Relaxed point defects in ZrN2Zn2O (P63mc)

Each is one defect in a periodic cell, named by the atoms that it adds and removes. Nearby atoms may have rearranged, and its site needn't be the most stable one. Unless it was free, the lattice is the bulk crystal's, which may come from another functional.

N in place of one Zr atom (N37O18Zn36Zr17, charge +1), loosely relaxed in r2SCAN:
108
Lattice="9.7971 0 0 4.8986 8.4846 0 0 0 15.8045" pbc="T T T"
Zr 4.917 2.846 0.094
Zr 9.809 5.669 0.113
N 0.005 0.008 0.924
N 9.798 1.365 0.942
N 8.122 4.691 0.949
N 6.084 7.806 0.943
N 13.524 7.803 0.938
N 3.247 1.881 0.986
N 6.56 1.87 0.986
N 11.473 4.694 0.956
N 4.898 4.751 0.988
N 9.796 7.592 0.958
Zn 8.149 4.708 2.916
Zn 11.478 4.708 2.923
Zn 9.813 7.59 2.925
Zn 3.291 1.902 2.961
Zn 6.54 1.898 2.962
Zn 9.813 1.881 2.993
Zn 4.912 4.718 2.964
Zn 6.53 7.558 2.988
Zn 13.092 7.561 2.993
O 1.645 0.951 3.642
O 8.181 0.952 3.644
O 9.81 3.759 3.593
O 4.911 6.611 3.646
O 8.156 6.619 3.594
O 11.466 6.622 3.594
O 4.913 0.959 3.658
O 3.283 3.778 3.658
O 6.54 3.777 3.654
Zn 1.641 0.948 5.586
Zn 4.903 0.943 5.586
Zn 8.167 0.948 5.588
Zn 3.267 3.777 5.586
Zn 6.54 3.777 5.583
Zn 9.8 3.777 5.552
Zn 4.904 6.601 5.588
Zn 8.169 6.601 5.551
Zn 11.432 6.602 5.552
N 3.273 1.893 6.511
N 6.545 1.894 6.51
N 9.807 1.898 6.504
N 4.909 4.726 6.511
N 8.181 4.727 6.499
N 11.432 4.728 6.5
N 6.544 7.55 6.504
N 9.807 7.543 6.499
N 13.07 7.55 6.504
Zr 4.878 2.808 7.902
Zr 8.146 2.807 7.916
Zr 11.405 2.806 7.916
Zr 6.511 5.64 7.915
Zr 9.774 5.636 7.923
Zr 13.041 5.641 7.915
Zr 8.139 8.461 7.916
Zr 11.412 8.462 7.915
Zr 14.673 8.463 7.927
N 1.628 0.938 8.879
N 4.895 0.935 8.853
N 8.161 0.939 8.88
N 3.26 3.768 8.854
N 6.531 3.769 8.854
N 9.793 3.766 8.885
N 4.896 6.595 8.88
N 8.16 6.595 8.886
N 11.426 6.595 8.885
Zn 4.888 0.923 10.815
Zn 3.244 3.77 10.816
Zn 6.534 3.773 10.815
Zn 1.614 0.932 10.862
Zn 8.163 0.937 10.863
Zn 9.785 3.751 10.867
Zn 4.893 6.6 10.863
Zn 8.14 6.598 10.867
Zn 11.438 6.603 10.867
O 3.279 1.893 11.51
O 6.501 1.893 11.511
O 4.89 4.683 11.512
O 9.79 1.876 11.592
O 8.156 4.709 11.585
O 11.422 4.711 11.581
O 6.519 7.54 11.592
O 9.79 7.536 11.58
O 13.065 7.543 11.593
Zn 3.309 1.906 13.412
Zn 6.486 1.917 13.413
Zn 4.897 4.656 13.415
Zn 9.803 1.726 13.536
Zn 8.181 4.724 13.499
Zn 11.404 4.732 13.494
Zn 9.795 7.51 13.494
Zn 6.394 7.63 13.535
Zn 13.206 7.628 13.533
N 1.76 1.017 14.343
N 8.034 1.02 14.346
N 4.898 6.447 14.346
N 4.9 0.936 14.477
N 9.795 3.739 14.484
N 3.262 3.772 14.478
N 6.527 3.768 14.478
N 8.134 6.614 14.485
N 11.447 6.609 14.49
Zr 3.252 0.07 15.726
Zr 6.57 0.058 15.721
Zr 1.683 2.795 15.717
Zr 8.158 2.78 15.727
Zr 3.335 5.676 15.727
Zr 6.481 5.678 15.726

N in place of one Zr atom (N37O18Zn36Zr17, charge -1), loosely relaxed in r2SCAN:
108
Lattice="9.7971 0 0 4.8986 8.4846 0 0 0 15.8045" pbc="T T T"
Zr 4.904 2.831 0.044
Zr 6.485 5.797 0.049
Zr 13.125 5.794 0.045
Zr 8.094 8.482 0.005
Zr 11.513 8.483 0.003
Zr 9.806 5.662 0.083
N 9.787 0.623 0.588
N 3.216 1.928 0.938
N 6.585 1.931 0.935
N 8.162 4.645 0.928
N 11.43 4.643 0.93
N 9.799 7.564 0.95
N 4.899 4.708 0.988
N 6.699 7.492 1.088
N 12.897 7.489 1.087
N 9.803 1.59 1.215
Zn 3.289 1.905 2.894
Zn 6.53 1.902 2.893
Zn 4.909 4.728 2.94
Zn 8.143 4.732 2.878
Zn 11.465 4.734 2.881
Zn 9.802 7.538 2.902
Zn 6.549 7.521 2.986
Zn 13.062 7.519 2.984
Zn 9.81 1.908 3.33
O 4.907 0.951 3.643
O 1.668 0.95 3.685
O 8.15 0.951 3.683
O 3.268 3.774 3.659
O 6.542 3.769 3.661
O 9.803 3.81 3.659
O 4.905 6.603 3.697
O 8.198 6.577 3.687
O 11.408 6.581 3.685
Zn 1.672 0.926 5.613
Zn 4.901 0.94 5.563
Zn 8.134 0.927 5.612
Zn 3.265 3.778 5.574
Zn 6.538 3.777 5.576
Zn 9.801 3.826 5.594
Zn 4.901 6.596 5.605
Zn 8.184 6.591 5.591
Zn 11.416 6.593 5.59
N 3.278 1.894 6.524
N 6.535 1.895 6.527
N 9.806 1.898 6.5
N 4.906 4.721 6.532
N 8.175 4.724 6.545
N 11.436 4.724 6.54
N 6.545 7.543 6.54
N 13.066 7.544 6.542
N 9.804 7.55 6.542
Zr 4.872 2.809 7.91
Zr 8.143 2.811 7.927
Zr 11.409 2.813 7.926
Zr 6.51 5.636 7.936
Zr 13.034 5.631 7.936
Zr 8.146 8.461 7.936
Zr 11.4 8.459 7.935
Zr 14.676 8.462 7.939
Zr 9.777 5.64 7.963
N 1.626 0.941 8.876
N 4.892 0.941 8.865
N 8.16 0.938 8.877
N 3.26 3.763 8.872
N 6.527 3.763 8.868
N 9.792 3.76 8.889
N 4.891 6.595 8.891
N 8.156 6.598 8.903
N 11.429 6.599 8.903
Zn 4.884 0.92 10.831
Zn 3.252 3.771 10.849
Zn 6.525 3.77 10.844
Zn 1.606 0.927 10.865
Zn 8.165 0.93 10.866
Zn 9.785 3.754 10.878
Zn 4.89 6.595 10.885
Zn 8.134 6.626 10.893
Zn 11.439 6.627 10.892
O 3.264 1.883 11.479
O 6.509 1.883 11.479
O 4.891 4.688 11.526
O 8.154 4.72 11.537
O 11.421 4.721 11.536
O 9.787 1.879 11.552
O 6.506 7.546 11.591
O 9.788 7.543 11.568
O 13.072 7.546 11.591
Zn 3.339 1.818 13.395
Zn 6.449 1.821 13.395
Zn 9.8 1.722 13.508
Zn 4.899 4.697 13.463
Zn 8.167 4.829 13.454
Zn 11.424 4.832 13.453
Zn 9.792 7.554 13.519
Zn 6.378 7.622 13.575
Zn 13.21 7.622 13.572
N 1.722 1.013 14.318
N 8.064 1.013 14.311
N 4.894 0.96 14.398
N 6.529 3.744 14.373
N 3.265 3.753 14.368
N 9.795 3.76 14.39
N 4.894 6.467 14.375
N 8.139 6.614 14.423
N 11.441 6.615 14.427
Zr 1.784 2.898 15.516
Zr 8.038 2.892 15.509

N in place of one Zr atom (N37O18Zn36Zr17, charge -3), loosely relaxed in r2SCAN:
108
Lattice="9.7971 0 0 4.8986 8.4846 0 0 0 15.8045" pbc="T T T"
Zr 9.811 5.633 0.035
Zr 3.305 5.699 -0.001
Zr 6.516 5.706 0.004
N 8.2 4.609 0.935
N 11.391 4.606 0.939
N 9.795 7.519 0.925
N 9.807 1.718 1.033
N 3.25 1.861 0.951
N 6.55 1.861 0.952
N 4.9 4.661 0.966
N 9.782 0.492 1.067
N 6.815 7.34 1.082
N 12.767 7.324 1.084
Zn 3.285 1.949 2.887
Zn 6.546 1.952 2.888
Zn 4.915 4.781 2.9
Zn 8.161 4.81 2.866
Zn 11.466 4.817 2.868
Zn 6.509 7.636 2.923
Zn 9.817 7.568 2.868
Zn 13.138 7.65 2.91
Zn 9.826 2.047 3.045
O 1.647 1.031 3.685
O 4.914 0.986 3.652
O 8.188 1.04 3.68
O 3.277 3.825 3.663
O 6.547 3.827 3.664
O 9.812 3.912 3.694
O 4.913 6.648 3.686
O 8.188 6.651 3.691
O 11.442 6.657 3.689
Zn 1.644 0.974 5.589
Zn 4.901 0.953 5.56
Zn 8.163 0.973 5.585
Zn 3.263 3.805 5.569
Zn 6.542 3.806 5.57
Zn 9.804 3.839 5.594
Zn 4.901 6.624 5.586
Zn 8.182 6.62 5.581
Zn 11.422 6.62 5.579
N 3.276 1.917 6.529
N 6.538 1.918 6.528
N 9.805 1.931 6.535
N 4.907 4.748 6.533
N 6.539 7.576 6.543
N 13.071 7.578 6.541
N 8.171 4.751 6.56
N 11.441 4.751 6.561
N 9.806 7.57 6.556
Zr 4.876 2.827 7.906
Zr 8.143 2.827 7.932
Zr 11.403 2.827 7.934
Zr 6.509 5.658 7.937
Zr 13.04 5.661 7.937
Zr 8.138 8.481 7.932
Zr 11.412 8.482 7.932
Zr 14.671 8.479 7.939
Zr 9.772 5.659 7.971
N 1.624 0.957 8.885
N 4.893 0.959 8.864
N 8.161 0.96 8.886
N 3.262 3.787 8.869
N 6.523 3.786 8.87
N 9.791 3.781 8.906
N 4.894 6.616 8.896
N 8.152 6.62 8.91
N 11.43 6.62 8.909
Zn 4.877 0.914 10.849
Zn 1.601 0.917 10.887
Zn 8.166 0.922 10.888
Zn 9.775 3.739 10.917
Zn 3.237 3.754 10.858
Zn 6.514 3.754 10.857
Zn 4.88 6.579 10.901
Zn 8.125 6.596 10.921
Zn 11.439 6.604 10.919
O 3.257 1.87 11.476
O 6.506 1.869 11.474
O 4.879 4.673 11.505
O 8.137 4.697 11.535
O 11.417 4.703 11.532
O 9.782 7.528 11.543
O 9.784 1.863 11.567
O 6.498 7.53 11.576
O 13.068 7.536 11.58
Zn 3.299 1.819 13.425
Zn 6.483 1.821 13.422
Zn 4.896 4.622 13.464
Zn 8.156 4.726 13.486
Zn 11.428 4.723 13.484
Zn 9.794 7.534 13.511
Zn 9.796 1.697 13.568
Zn 6.362 7.591 13.586
Zn 13.221 7.591 13.587
N 1.717 0.965 14.315
N 8.064 0.968 14.312
N 9.79 3.759 14.34
N 4.892 6.41 14.342
N 4.893 0.927 14.359
N 3.248 3.693 14.366
N 6.539 3.689 14.37
N 8.133 6.577 14.373
N 11.441 6.575 14.377
Zr 8.138 2.8 15.646
Zr 1.678 2.803 15.656
Zr 4.909 2.781 15.792
Zr 8.089 8.441 15.792
Zr 11.517 8.438 15.795

N in place of one Zr atom (N37O18Zn36Zr17, charge -5), loosely relaxed in r2SCAN:
108
Lattice="9.7971 0 0 4.8986 8.4846 0 0 0 15.8045" pbc="T T T"
Zr 6.682 0.043 0.034
Zr 9.86 5.704 0.002
N 3.336 1.944 0.903
N 10.117 2.001 0.865
N 4.951 4.748 0.945
N 8.229 4.714 0.927
N 11.472 4.728 0.896
N 9.826 7.586 0.917
N 6.451 1.912 0.964
N 6.75 7.482 1.039
N 12.887 7.414 1.077
N 9.109 1.58 1.517
Zn 3.208 1.869 2.823
Zn 11.403 4.669 2.824
Zn 6.479 1.839 2.884
Zn 4.886 4.696 2.872
Zn 8.15 4.677 2.856
Zn 6.477 7.521 2.901
Zn 9.754 7.499 2.851
Zn 13 7.512 2.952
Zn 9.656 1.771 3.347
O 3.246 3.749 3.645
O 1.61 0.919 3.712
O 4.815 0.907 3.659
O 6.515 3.744 3.663
O 9.784 3.743 3.691
O 8.146 6.549 3.682
O 11.347 6.519 3.686
O 4.867 6.578 3.688
O 7.941 0.818 3.847
Zn 1.659 0.887 5.619
Zn 4.873 0.892 5.562
Zn 3.238 3.735 5.554
Zn 6.517 3.736 5.569
Zn 9.786 3.774 5.598
Zn 4.88 6.56 5.586
Zn 8.165 6.553 5.576
Zn 11.391 6.552 5.578
Zn 8.094 0.875 5.709
N 9.783 1.849 6.521
N 3.256 1.857 6.527
N 4.884 4.677 6.514
N 8.152 4.676 6.536
N 11.414 4.676 6.537
N 6.523 7.499 6.538
N 9.784 7.507 6.546
N 6.493 1.863 6.553
N 13.046 7.479 6.563
Zr 1.593 2.759 7.93
Zr 4.86 2.757 7.904
Zr 8.124 2.762 7.938
Zr 3.227 5.59 7.916
Zr 6.498 5.588 7.916
Zr 8.125 8.402 7.946
Zr 9.759 5.581 7.952
Zr 4.862 8.403 7.957
Zr 11.383 8.402 7.957
N 1.608 0.908 8.896
N 4.872 0.909 8.88
N 8.144 0.909 8.901
N 3.241 3.733 8.866
N 6.507 3.739 8.876
N 9.774 3.728 8.915
N 4.88 6.565 8.908
N 8.138 6.569 8.922
N 11.411 6.567 8.92
Zn 3.274 3.803 10.842
Zn 4.925 0.937 10.855
Zn 8.188 0.947 10.894
Zn 1.641 0.953 10.897
Zn 6.551 3.796 10.853
Zn 9.806 3.769 10.922
Zn 4.909 6.627 10.897
Zn 8.159 6.63 10.92
Zn 11.461 6.643 10.908
O 3.301 1.912 11.429
O 6.542 1.907 11.474
O 4.915 4.719 11.474
O 8.169 4.733 11.529
O 11.447 4.742 11.502
O 9.811 7.557 11.548
O 9.808 1.886 11.558
O 6.532 7.562 11.562
O 13.088 7.566 11.582
Zn 3.383 1.909 13.382
Zn 6.561 1.917 13.437
Zn 4.963 4.711 13.438
Zn 8.192 4.744 13.503
Zn 11.501 4.81 13.454
Zn 9.836 7.607 13.522
Zn 9.843 1.75 13.563
Zn 6.444 7.645 13.574
Zn 13.252 7.66 13.591
N 1.808 1.027 14.217
N 4.952 0.994 14.324
N 8.117 1.031 14.322
N 3.331 3.802 14.271
N 6.584 3.771 14.345
N 9.851 3.836 14.282
N 4.952 6.501 14.31
N 8.185 6.633 14.369
N 11.488 6.654 14.366
Zr 1.709 2.877 15.568
Zr 4.975 2.866 15.712
Zr 3.211 0.056 15.798
Zr 8.29 2.785 15.765
Zr 3.362 5.78 15.789
Zr 6.57 5.779 15.799

N in place of one Zr atom (N37O18Zn36Zr17, charge -2, atomic moments summing to 0.7 μB), loosely relaxed in r2SCAN:
108
Lattice="9.7971 0 0 4.8986 8.4846 0 0 0 15.8045" pbc="T T T"
Zr 4.908 2.79 0.013
Zr 3.309 5.731 0.018
Zr 6.511 5.733 0.023
Zr 9.809 5.642 0.065
N 3.225 1.891 0.939
N 6.576 1.891 0.938
N 8.183 4.609 0.93
N 11.409 4.603 0.931
N 9.793 7.531 0.937
N 4.899 4.671 0.971
N 9.787 0.572 1.099
N 9.806 1.778 1.104
N 6.787 7.382 1.087
N 12.791 7.365 1.095
Zn 3.289 1.942 2.887
Zn 6.545 1.946 2.888
Zn 4.916 4.773 2.914
Zn 8.155 4.792 2.868
Zn 11.47 4.788 2.867
Zn 9.816 7.559 2.884
Zn 6.536 7.606 2.953
Zn 13.095 7.6 2.954
Zn 9.817 2.012 3.168
O 4.915 0.979 3.639
O 1.656 1.012 3.682
O 8.173 1.01 3.679
O 3.278 3.813 3.657
O 6.548 3.815 3.659
O 9.809 3.887 3.681
O 4.914 6.645 3.683
O 8.194 6.629 3.688
O 11.426 6.624 3.69
Zn 1.653 0.962 5.595
Zn 4.902 0.952 5.555
Zn 8.155 0.962 5.593
Zn 3.265 3.799 5.569
Zn 6.541 3.8 5.571
Zn 9.804 3.839 5.595
Zn 4.902 6.618 5.588
Zn 8.182 6.614 5.584
Zn 11.421 6.611 5.585
N 3.278 1.913 6.524
N 6.537 1.913 6.523
N 9.806 1.923 6.52
N 4.908 4.742 6.529
N 6.541 7.569 6.537
N 9.806 7.567 6.548
N 13.07 7.569 6.536
N 8.174 4.745 6.551
N 11.441 4.744 6.552
Zr 4.877 2.822 7.905
Zr 8.142 2.822 7.927
Zr 11.406 2.822 7.928
Zr 6.51 5.652 7.933
Zr 13.042 5.653 7.934
Zr 8.141 8.476 7.929
Zr 11.41 8.478 7.927
Zr 14.672 8.475 7.935
Zr 9.773 5.653 7.964
N 1.625 0.953 8.88
N 4.893 0.955 8.862
N 8.162 0.955 8.882
N 3.262 3.78 8.869
N 6.525 3.781 8.869
N 9.792 3.774 8.896
N 4.895 6.612 8.892
N 8.154 6.615 8.905
N 11.43 6.615 8.901
Zn 4.879 0.91 10.838
Zn 1.602 0.913 10.874
Zn 8.161 0.916 10.877
Zn 9.778 3.732 10.894
Zn 3.24 3.754 10.852
Zn 6.517 3.754 10.85
Zn 4.881 6.58 10.891
Zn 8.127 6.601 10.904
Zn 11.435 6.606 10.899
O 3.258 1.869 11.479
O 6.506 1.868 11.479
O 4.882 4.673 11.513
O 8.145 4.699 11.536
O 11.415 4.703 11.533
O 9.782 1.858 11.562
O 6.499 7.529 11.584
O 9.782 7.527 11.552
O 13.065 7.531 11.586
Zn 3.312 1.801 13.41
Zn 6.473 1.803 13.411
Zn 9.796 1.675 13.537
Zn 4.898 4.646 13.461
Zn 8.167 4.77 13.469
Zn 11.416 4.767 13.467
Zn 9.794 7.539 13.512
Zn 6.364 7.591 13.58
Zn 13.214 7.59 13.579
N 1.714 0.971 14.322
N 8.068 0.971 14.322
N 4.893 0.935 14.375
N 3.254 3.707 14.361
N 6.537 3.7 14.365
N 9.791 3.739 14.359
N 4.891 6.422 14.359
N 8.14 6.585 14.395
N 11.436 6.581 14.398
Zr 1.735 2.844 15.566
Zr 8.084 2.842 15.559
Zr 11.514 8.449 15.803
Zr 8.089 8.452 15.798

N in place of one Zr atom (N37O18Zn36Zr17, charge -4, atomic moments summing to 0.7 μB), loosely relaxed in r2SCAN:
108
Lattice="9.7971 0 0 4.8986 8.4846 0 0 0 15.8045" pbc="T T T"
Zr 6.662 0.026 0.027
N 3.331 1.932 0.898
N 10.115 1.997 0.862
N 4.945 4.737 0.942
N 8.229 4.694 0.921
N 11.466 4.713 0.889
N 9.817 7.571 0.914
N 6.455 1.898 0.956
N 6.744 7.467 1.039
N 12.881 7.413 1.071
N 9.111 1.605 1.53
Zn 3.218 1.878 2.817
Zn 11.411 4.677 2.818
Zn 9.756 7.5 2.849
Zn 6.48 1.839 2.878
Zn 4.889 4.704 2.869
Zn 8.154 4.687 2.851
Zn 6.481 7.526 2.901
Zn 13.003 7.522 2.945
Zn 9.675 1.781 3.354
O 3.248 3.756 3.648
O 1.622 0.923 3.714
O 4.819 0.91 3.658
O 6.52 3.747 3.662
O 9.786 3.75 3.698
O 11.35 6.523 3.687
O 4.868 6.585 3.69
O 8.149 6.552 3.685
O 7.951 0.83 3.847
Zn 1.66 0.903 5.615
Zn 4.874 0.91 5.555
Zn 3.242 3.754 5.551
Zn 6.523 3.755 5.563
Zn 9.79 3.793 5.598
Zn 4.881 6.575 5.583
Zn 8.167 6.57 5.575
Zn 11.391 6.565 5.575
Zn 8.092 0.89 5.705
N 3.256 1.875 6.541
N 9.783 1.867 6.537
N 4.888 4.698 6.531
N 6.496 1.882 6.565
N 8.157 4.698 6.556
N 11.419 4.696 6.558
N 6.523 7.518 6.551
N 9.786 7.526 6.558
N 13.046 7.498 6.575
Zr 4.862 2.782 7.911
Zr 8.126 2.786 7.949
Zr 11.391 2.783 7.94
Zr 6.493 5.614 7.932
Zr 13.024 5.62 7.934
Zr 8.124 8.436 7.944
Zr 9.755 5.611 7.969
Zr 11.384 8.434 7.956
Zr 14.658 8.437 7.959
N 1.61 0.912 8.892
N 4.872 0.914 8.874
N 8.144 0.913 8.896
N 3.241 3.742 8.861
N 6.507 3.746 8.87
N 9.775 3.737 8.906
N 4.88 6.568 8.896
N 8.137 6.574 8.906
N 11.407 6.571 8.909
Zn 1.648 0.933 10.911
Zn 4.926 0.927 10.863
Zn 8.195 0.928 10.907
Zn 3.276 3.787 10.853
Zn 6.56 3.764 10.864
Zn 9.811 3.753 10.934
Zn 4.911 6.599 10.909
Zn 8.158 6.612 10.925
Zn 11.455 6.628 10.92
O 3.303 1.898 11.424
O 6.548 1.882 11.47
O 9.814 1.87 11.549
O 4.923 4.694 11.467
O 8.173 4.716 11.517
O 11.45 4.728 11.492
O 9.806 7.544 11.535
O 6.531 7.541 11.553
O 13.09 7.543 11.57
Zn 3.381 1.895 13.382
Zn 6.557 1.901 13.439
Zn 4.961 4.697 13.438
Zn 8.188 4.733 13.499
Zn 11.497 4.796 13.452
Zn 9.829 7.597 13.518
Zn 9.839 1.738 13.561
Zn 6.436 7.629 13.576
Zn 13.244 7.644 13.592
N 1.801 1.016 14.215
N 4.947 0.981 14.319
N 8.116 1.018 14.32
N 3.327 3.789 14.269
N 6.581 3.757 14.341
N 9.846 3.822 14.273
N 4.944 6.487 14.305
N 8.179 6.62 14.362
N 11.481 6.641 14.359
Zr 1.712 2.869 15.561
Zr 4.971 2.857 15.71
Zr 3.204 0.041 15.796
Zr 8.278 2.775 15.753
Zr 9.853 5.692 15.801
Zr 3.357 5.776 15.79
Zr 6.564 5.768 15.796

Zn in place of one O atom (N36O17Zn37Zr18, charge +2), loosely relaxed in r2SCAN:
108
Lattice="9.7971 0 0 4.8986 8.4846 0 0 0 15.8045" pbc="T T T"
Zr 0.021 0.017 0.021
Zr 3.295 0.012 0.032
Zr 6.556 0.02 0.03
Zr 1.653 2.844 0.024
Zr 4.925 2.847 0.047
Zr 8.184 2.845 0.021
Zr 3.291 5.675 0.048
Zr 6.555 5.673 0.048
Zr 9.818 5.682 0.035
N 3.263 1.885 0.982
N 6.545 1.885 0.987
N 9.801 1.887 0.973
N 4.905 4.717 0.999
N 8.176 4.708 0.984
N 11.429 4.71 0.982
N 9.804 7.545 0.988
N 6.534 7.553 0.983
N 13.07 7.553 0.986
Zn 3.28 1.893 2.95
Zn 9.809 1.893 2.94
Zn 6.545 7.55 2.95
Zn 6.542 1.891 2.954
Zn 4.912 4.722 2.958
Zn 8.178 4.722 2.95
Zn 11.442 4.723 2.95
Zn 9.807 7.548 2.957
Zn 13.071 7.549 2.953
O 4.907 0.947 3.677
O 8.175 0.949 3.659
O 1.644 0.95 3.657
O 3.276 3.777 3.667
O 6.543 3.777 3.67
O 9.808 3.776 3.658
O 4.909 6.607 3.669
O 8.172 6.604 3.677
O 11.436 6.604 3.677
Zn 1.644 0.937 5.557
Zn 4.903 0.942 5.588
Zn 8.16 0.94 5.56
Zn 3.295 3.791 5.568
Zn 6.51 3.792 5.571
Zn 9.797 3.79 5.558
Zn 4.902 6.576 5.57
Zn 8.17 6.606 5.587
Zn 11.429 6.608 5.589
N 3.27 1.888 6.548
N 6.538 1.885 6.549
N 9.807 1.896 6.527
N 4.905 4.722 6.548
N 11.433 4.722 6.547
N 8.177 4.722 6.555
N 9.799 7.548 6.589
N 6.542 7.555 6.553
N 13.063 7.553 6.551
Zr 1.659 2.839 7.812
Zr 8.104 2.833 7.823
Zr 4.879 8.423 7.827
Zr 4.874 2.816 7.949
Zr 13.043 5.632 7.95
Zr 6.509 5.64 7.951
Zr 9.787 5.642 7.955
Zr 8.146 8.477 7.959
Zr 11.405 8.467 7.964
N 4.894 0.939 8.905
N 3.249 3.76 8.886
N 6.541 3.758 8.881
N 4.892 6.612 8.882
N 8.167 6.6 8.9
N 11.425 6.598 8.906
N 1.574 0.978 8.958
N 8.216 0.973 8.958
N 9.796 3.707 8.958
Zn 9.796 1.89 10.034
Zn 4.891 0.932 10.873
Zn 3.271 3.772 10.862
Zn 6.509 3.769 10.859
Zn 4.889 6.576 10.859
Zn 8.163 6.599 10.869
Zn 11.42 6.598 10.874
Zn 1.884 0.782 10.966
Zn 7.916 0.795 10.977
Zn 9.785 4.085 10.958
O 3.315 1.903 11.595
O 6.469 1.902 11.595
O 4.892 4.707 11.558
O 8.1 4.749 11.597
O 11.473 4.747 11.597
O 6.529 7.469 11.597
O 9.792 7.538 11.566
O 13.05 7.475 11.597
Zn 9.796 1.88 13.38
Zn 3.274 1.894 13.532
Zn 6.515 1.895 13.532
Zn 4.896 4.708 13.494
Zn 8.143 4.716 13.532
Zn 11.441 4.712 13.534
Zn 6.525 7.512 13.532
Zn 9.796 7.538 13.503
Zn 13.065 7.511 13.533
N 1.604 0.94 14.382
N 4.89 0.928 14.441
N 8.17 0.938 14.386
N 9.787 3.734 14.382
N 3.265 3.765 14.442
N 6.515 3.766 14.439
N 4.891 6.576 14.442
N 8.162 6.592 14.44
N 11.416 6.59 14.443

Zn in place of one O atom (N36O17Zn37Zr18, charge +4), loosely relaxed in r2SCAN:
108
Lattice="9.7971 0 0 4.8986 8.4846 0 0 0 15.8045" pbc="T T T"
Zr 3.304 0.011 0.029
Zr 6.545 0.013 0.025
Zr 4.923 2.853 0.046
Zr 3.294 5.673 0.047
Zr 6.552 5.673 0.044
Zr 9.821 5.691 0.031
Zr 1.674 2.853 0.081
Zr 8.165 2.853 0.085
Zr 4.917 8.48 0.087
N 3.272 1.878 0.992
N 6.538 1.878 0.994
N 9.803 1.89 0.986
N 4.906 4.719 0.997
N 8.179 4.721 0.991
N 11.427 4.721 0.991
N 9.804 7.545 0.992
N 6.545 7.55 0.991
N 13.06 7.55 0.994
Zn 9.809 1.893 2.946
Zn 4.913 4.723 2.947
Zn 3.284 1.894 2.953
Zn 6.536 1.889 2.955
Zn 8.177 4.727 2.951
Zn 11.445 4.726 2.952
Zn 6.55 7.547 2.952
Zn 9.808 7.549 2.956
Zn 13.066 7.544 2.955
O 1.646 0.95 3.646
O 8.171 0.947 3.646
O 9.808 3.78 3.647
O 4.906 0.945 3.686
O 3.279 3.78 3.669
O 6.543 3.778 3.666
O 4.909 6.607 3.667
O 8.176 6.606 3.685
O 11.434 6.604 3.687
Zn 1.641 0.937 5.528
Zn 8.159 0.939 5.53
Zn 9.794 3.787 5.53
Zn 4.905 0.957 5.581
Zn 3.324 3.809 5.554
Zn 6.482 3.811 5.552
Zn 4.905 6.541 5.553
Zn 8.163 6.601 5.581
Zn 11.442 6.604 5.582
N 6.54 1.885 6.548
N 9.804 1.893 6.517
N 3.267 1.884 6.556
N 4.905 4.722 6.567
N 8.179 4.722 6.562
N 11.425 4.722 6.558
N 9.8 7.548 6.611
N 6.544 7.556 6.557
N 13.063 7.553 6.554
Zr 1.696 2.861 7.739
Zr 8.074 2.853 7.751
Zr 4.884 8.389 7.755
Zr 9.785 5.657 7.937
Zr 8.163 8.468 7.933
Zr 11.385 8.46 7.939
Zr 4.88 2.826 7.971
Zr 3.256 5.632 7.974
Zr 6.514 5.648 7.974
N 4.894 0.932 8.915
N 3.24 3.753 8.887
N 6.551 3.757 8.882
N 4.891 6.624 8.884
N 8.176 6.607 8.921
N 11.419 6.605 8.917
N 1.57 0.983 8.975
N 8.228 0.978 8.977
N 9.797 3.699 8.978
Zn 9.797 1.888 9.795
Zn 2.062 0.678 10.845
Zn 7.725 0.684 10.849
Zn 4.889 0.937 10.896
Zn 3.276 3.771 10.868
Zn 6.497 3.768 10.863
Zn 9.788 4.27 10.854
Zn 4.882 6.562 10.865
Zn 8.149 6.588 10.903
Zn 11.421 6.591 10.898
O 3.295 1.907 11.604
O 6.485 1.906 11.602
O 4.89 4.704 11.565
O 8.105 4.72 11.602
O 11.471 4.725 11.605
O 6.508 7.483 11.602
O 9.787 7.535 11.567
O 13.061 7.485 11.603
Zn 3.274 1.903 13.55
Zn 6.516 1.905 13.547
Zn 4.896 4.71 13.507
Zn 8.134 4.709 13.548
Zn 6.515 7.512 13.548
Zn 9.794 7.538 13.51
Zn 13.074 7.512 13.549
Zn 11.452 4.709 13.551
Zn 9.794 1.879 13.662
N 1.612 0.936 14.386
N 4.892 0.928 14.44
N 8.167 0.938 14.384
N 9.787 3.746 14.384
N 8.161 6.592 14.436
N 11.417 6.593 14.44
N 3.263 3.764 14.455
N 6.518 3.764 14.452
N 4.891 6.582 14.453
